Relaxed crystal structures

LaCo3O6 (C2/m), relaxed in r2SCAN:
{"group": "C2/m", "cell": {"a": 4.901, "b": 8.487, "c": 5.781, "beta": 106.3}, "sites": [["La", "2c", 0, 0, 0.5], ["Co", "2b", 0, 0.5, 0], ["Co", "4g", 0, 0.1676, 0], ["O", "4i", 0.2268, 0, 0.1778], ["O", "8j", 0.2254, 0.3327, 0.1793]]}

LaCo3O6 (Cmcm), relaxed in r2SCAN:
{"group": "Cmcm", "cell": {"a": 8.481, "b": 4.898, "c": 11.091}, "sites": [["La", "4c", 0, 0.6659, 0.25], ["Co", "4a", 0, 0, 0], ["Co", "8e", 0.3324, 0, 0], ["O", "8f", 0, 0.3323, 0.089], ["O", "16h", 0.3329, 0.3338, 0.0898]]}

BaNi3O6 (C2/m), relaxed in r2SCAN:
{"group": "C2/m", "cell": {"a": 4.939, "b": 8.55, "c": 6.452, "beta": 107.43}, "sites": [["Ba", "2c", 0, 0, 0.5], ["Ni", "2b", 0, 0.5, 0], ["Ni", "4g", 0, 0.1673, 0], ["O", "4i", 0.2105, 0, 0.1602], ["O", "8j", 0.2398, 0.3225, 0.1615]]}

LaAl3O6 (C2/m), relaxed in r2SCAN:
{"group": "C2/m", "cell": {"a": 4.883, "b": 8.462, "c": 5.919, "beta": 105.67}, "sites": [["La", "2c", 0, 0, 0.5], ["Al", "2b", 0, 0.5, 0], ["Al", "4g", 0, 0.1697, 0], ["O", "4i", 0.22, 0, 0.1777], ["O", "8j", 0.2263, 0.3357, 0.1747]]}

AcRh3O6 (C2/m), relaxed in r2SCAN:
{"group": "C2/m", "cell": {"a": 5.362, "b": 9.275, "c": 5.875, "beta": 107.52}, "sites": [["Ac", "2c", 0, 0, 0.5], ["Rh", "2b", 0, 0.5, 0], ["Rh", "4g", 0, 0.1673, 0], ["O", "4i", 0.2283, 0, 0.1818], ["O", "8j", 0.2265, 0.3327, 0.1829]]}

LaTa3O6 (P6322), relaxed in r2SCAN:
{"group": "P6_322", "cell": {"a": 5.041, "c": 12.321}, "sites": [["La", "2c", "1/3", "2/3", 0.25], ["Ta", "6g", 0.3319, 0, 0], ["O", "12i", 0.6654, -0.0008, 0.1063]]}

LaRh3O6 (Cmmm), relaxed in r2SCAN:
{"group": "Cmmm", "cell": {"a": 7.26, "b": 10.198, "c": 3.287}, "sites": [["La", "2a", 0, 0, 0], ["Rh", "2b", 0.5, 0, 0], ["Rh", "4f", 0.25, 0.25, 0.5], ["O", "4j", 0, 0.1678, 0.5], ["O", "8p", 0.1974, 0.3671, 0]]}

LaRh3O6 (Cmcm), relaxed in r2SCAN:
{"group": "Cmcm", "cell": {"a": 9.245, "b": 5.349, "c": 10.831}, "sites": [["La", "4c", 0, 0.6658, 0.25], ["Rh", "4a", 0, 0, 0], ["Rh", "8e", 0.3327, 0, 0], ["O", "8f", 0, 0.3335, 0.094], ["O", "16h", 0.3336, 0.3328, 0.0948]]}

LaRh3O6 (Pnma), relaxed in r2SCAN:
{"group": "Pnma", "cell": {"a": 9.25, "b": 9.267, "c": 11.024}, "sites": [["La", "8d", 0.7654, 0.5528, 0.6633], ["Rh", "4c", 0.4111, 0.25, 0.0998], ["Rh", "8d", 0.4115, 0.587, 0.098], ["Rh", "4c", 0.4475, 0.25, 0.6202], ["Rh", "8d", 0.4466, 0.5843, 0.6114], ["O", "4c", 0.1953, 0.25, 0.1631], ["O", "8d", 0.1926, 0.5821, 0.1547], ["O", "4c", 0.1173, 0.25, 0.4707], ["O", "8d", 0.113, 0.5886, 0.4792], ["O", "4c", 0.5569, 0.25, 0.7851], ["O", "8d", 0.536, 0.5799, 0.7866], ["O", "4c", 0.4116, 0.25, 0.4294], ["O", "8d", 0.4195, 0.5846, 0.4299]]}
